Relaxed structures: P3121 Se(10-10) on Fm-3m CaF2(110)

4 cells of Se(10-10) on 4 of CaF2(110), with [1-21-3] along [1-1-2]; the film is strained by +0.4% and −4.4% in the plane and +2.9% along its normal. The learned potential PET-MAD placed the film on the substrate, for up to three pairs of terminations. DFT then relaxed up to 6 Å on each side of the interface, with the rest of the substrate held and the rest of the film rigid, and the same atoms of each slab alone.

The interface (Ca40F80Se72), relaxed in r2SCAN+rVV10:
192
Lattice="3.8374 5.4269 0 -11.5121 5.4269 0 0 0 56" pbc="T T F"
F 0.003 1.426 7.472
F -7.671 4 7.48
F -3.834 4 7.48
F 0.003 4 7.48
F -7.672 6.853 7.472
F -3.835 6.853 7.472
F 0.003 6.853 7.472
F -7.671 9.427 7.48
Ca -5.753 2.713 7.66
Ca -1.916 2.713 7.66
Ca -9.591 8.14 7.66
Ca -5.753 8.14 7.66
Ca 0.001 0 9.331
Ca -7.673 5.427 9.331
Ca -3.836 5.427 9.331
Ca 0.001 5.427 9.331
F -1.917 1.349 9.435
F -5.754 4.078 9.436
F -1.916 4.078 9.436
F 1.921 4.078 9.436
F -9.591 6.775 9.435
F -5.754 6.775 9.435
F -1.917 6.775 9.435
F -5.754 9.505 9.436
F 0.001 1.355 11.318
F -7.674 4.071 11.319
F -3.836 4.071 11.319
F 0.001 4.071 11.319
F -7.673 6.782 11.318
F -3.836 6.782 11.318
F 0.001 6.782 11.318
F -7.674 9.498 11.319
Ca -5.755 2.713 11.354
Ca -1.918 2.713 11.354
Ca 1.919 2.713 11.354
Ca -5.755 8.14 11.354
Ca 0 0 13.248
F -1.919 1.357 13.248
F -5.756 4.07 13.248
F -1.919 4.07 13.248
F 1.919 4.07 13.248
Ca -7.675 5.427 13.248
Ca -3.837 5.427 13.248
Ca 0 5.427 13.248
F -9.593 6.784 13.248
F -5.756 6.784 13.248
F -1.919 6.784 13.248
F -5.756 9.497 13.248
F 0 1.357 15.167
Ca -5.756 2.713 15.167
Ca -1.919 2.713 15.167
Ca 1.919 2.713 15.167
F -7.675 4.07 15.167
F -3.837 4.07 15.167
F 0 4.07 15.167
F -7.675 6.784 15.167
F -3.837 6.784 15.167
F 0 6.784 15.167
Ca -5.756 8.14 15.167
F -7.675 9.497 15.167
Ca 0 0 17.085
F -1.919 1.357 17.085
F -5.756 4.07 17.085
F -1.919 4.07 17.085
F 1.919 4.07 17.085
Ca -7.675 5.427 17.085
Ca -3.837 5.427 17.085
Ca 0 5.427 17.085
F -9.593 6.784 17.085
F -5.756 6.784 17.085
F -1.919 6.784 17.085
F -5.756 9.497 17.085
F 0 1.357 19.004
Ca -5.756 2.713 19.004
Ca -1.919 2.713 19.004
Ca 1.919 2.713 19.004
F -7.675 4.07 19.004
F -3.837 4.07 19.004
F 0 4.07 19.004
F -7.675 6.784 19.004
F -3.837 6.784 19.004
F 0 6.784 19.004
Ca -5.756 8.14 19.004
F -7.675 9.497 19.004
F -1.919 1.359 20.918
F -5.755 4.073 20.929
F -1.928 4.072 20.923
F 1.918 4.069 20.92
Ca -7.673 5.428 20.906
Ca -3.839 5.432 20.906
Ca -0.004 5.431 20.892
Ca 3.834 5.425 20.9
F -9.594 6.782 20.925
F -5.76 6.789 20.931
F -1.923 6.79 20.93
F -5.752 9.498 20.929
F -0.017 1.35 22.812
F -7.669 4.075 22.83
F -3.842 4.081 22.834
F -0.008 4.067 22.79
F -7.677 6.789 22.832
F -3.843 6.803 22.824
F 0.006 6.803 22.796
F -7.677 9.484 22.813
Ca -5.755 2.73 22.917
Ca -1.919 2.718 22.901
Ca 1.903 2.705 22.887
Ca -5.757 8.151 22.909
Ca -7.667 5.434 24.637
Ca -0.008 5.441 24.58
Ca 3.814 5.402 24.616
Ca -3.835 5.457 24.631
F 1.891 4.117 24.709
F -1.9 4.153 24.73
F -9.645 6.719 24.732
F -1.899 6.735 24.734
F -1.925 1.298 24.758
F -5.756 4.146 24.789
F -5.758 6.754 24.776
F -5.75 9.563 24.76
Se -4.202 7.789 27.196
Se -3.119 3.544 27.336
Se -8.904 6.694 27.468
Se 1.644 5.203 27.609
Se -10.194 4.831 28.181
Se -5.425 6.015 28.174
Se -0.7 7.349 28.295
Se 0.327 3.381 28.353
Se -2.728 8.414 28.943
Se -1.749 4.331 29.113
Se -7.311 7.052 29.185
Se -0.615 0.315 29.294
Se -2.901 1.975 31.285
Se 1.905 3.334 31.29
Se -8.665 4.706 31.308
Se -3.87 6.083 31.295
Se 0.634 1.538 32.212
Se -5.137 4.261 32.153
Se -0.343 5.596 32.171
Se -6.083 8.325 32.213
Se -1.375 2.544 33.033
Se -7.131 5.257 33.033
Se -2.334 6.614 33.033
Se -8.09 9.327 33.033
Se -3.425 4.1 35.133
Se 1.372 5.457 35.133
Se -9.181 6.814 35.133
Se -4.384 8.17 35.133
Se -4.681 2.263 35.979
Se 0.115 3.619 35.979
Se -10.438 4.976 35.979
Se -5.641 6.333 35.979
Se -0.895 0.509 36.874
Se -6.651 3.222 36.874
Se -1.855 4.579 36.874
Se -7.611 7.292 36.874
Se -2.945 2.065 38.974
Se 1.851 3.422 38.974
Se -8.701 4.779 38.974
Se -3.905 6.135 38.974
Se 0.595 1.584 39.82
Se -5.161 4.298 39.82
Se -0.364 5.654 39.82
Se -6.12 8.368 39.82
Se -1.375 2.544 40.715
Se -7.131 5.257 40.715
Se -2.334 6.614 40.715
Se -8.09 9.327 40.715
Se -3.425 4.1 42.815
Se 1.372 5.457 42.815
Se -9.181 6.814 42.815
Se -4.384 8.17 42.815
Se -4.681 2.263 43.661
Se 0.115 3.619 43.661
Se -10.438 4.976 43.661
Se -5.641 6.333 43.661
Se -0.912 0.519 44.537
Se -6.668 3.232 44.537
Se -1.871 4.589 44.537
Se -7.627 7.303 44.537
Se -3.151 2.163 46.763
Se 1.645 3.52 46.763
Se -8.908 4.876 46.763
Se -4.111 6.233 46.763
Se 0.397 1.735 47.713
Se -5.359 4.449 47.713
Se -0.563 5.805 47.713
Se -6.319 8.519 47.713
Se -1.611 2.688 48.49
Se -7.367 5.402 48.49
Se -2.57 6.758 48.49
Se -8.326 9.472 48.49

The strained slab of P3121 Se(10-10) alone (Se72), relaxed in r2SCAN+rVV10:
72
Lattice="3.8374 5.4269 0 -11.5121 5.4269 0 0 0 34.56" pbc="T T F"
Se -3.19 3.867 6.733
Se 1.607 5.223 6.732
Se -8.948 6.58 6.731
Se -4.15 7.937 6.732
Se 0.329 3.428 7.594
Se -5.429 6.142 7.592
Se -0.631 7.498 7.593
Se -6.388 10.212 7.591
Se -0.715 0.343 8.461
Se -6.47 3.057 8.46
Se -1.673 4.412 8.461
Se -7.431 7.127 8.46
Se -2.922 2.023 10.658
Se 1.874 3.38 10.658
Se -8.678 4.737 10.658
Se -3.882 6.093 10.658
Se 0.608 1.566 11.539
Se -5.147 4.28 11.539
Se -0.351 5.637 11.538
Se -6.107 8.351 11.539
Se -1.394 2.567 12.4
Se -7.15 5.28 12.4
Se -2.353 6.637 12.4
Se -8.11 9.35 12.4
Se -3.444 4.123 14.5
Se 1.353 5.48 14.5
Se -9.2 6.837 14.5
Se -4.403 8.194 14.5
Se -4.7 2.286 15.346
Se 0.096 3.643 15.346
Se -10.457 4.999 15.346
Se -5.66 6.356 15.346
Se -0.914 0.532 16.241
Se -6.67 3.245 16.241
Se -1.874 4.602 16.241
Se -7.63 7.315 16.241
Se -2.964 2.088 18.34
Se 1.832 3.445 18.34
Se -8.72 4.802 18.34
Se -3.924 6.159 18.34
Se 0.576 1.608 19.186
Se -5.18 4.321 19.186
Se -0.384 5.678 19.186
Se -6.139 8.391 19.186
Se -1.394 2.567 20.081
Se -7.15 5.28 20.081
Se -2.353 6.637 20.081
Se -8.11 9.35 20.081
Se -3.444 4.123 22.181
Se 1.353 5.48 22.181
Se -9.2 6.837 22.181
Se -4.403 8.194 22.181
Se -4.7 2.286 23.027
Se 0.096 3.643 23.027
Se -10.457 4.999 23.027
Se -5.66 6.356 23.027
Se -0.931 0.542 23.904
Se -6.687 3.255 23.904
Se -1.891 4.612 23.904
Se -7.647 7.326 23.904
Se -3.171 2.186 26.129
Se 1.626 3.543 26.129
Se -8.927 4.899 26.129
Se -4.13 6.256 26.129
Se 0.377 1.758 27.08
Se -5.378 4.472 27.08
Se -0.582 5.828 27.08
Se -6.338 8.542 27.08
Se -1.63 2.711 27.856
Se -7.386 5.425 27.856
Se -2.589 6.782 27.856
Se -8.345 9.495 27.856
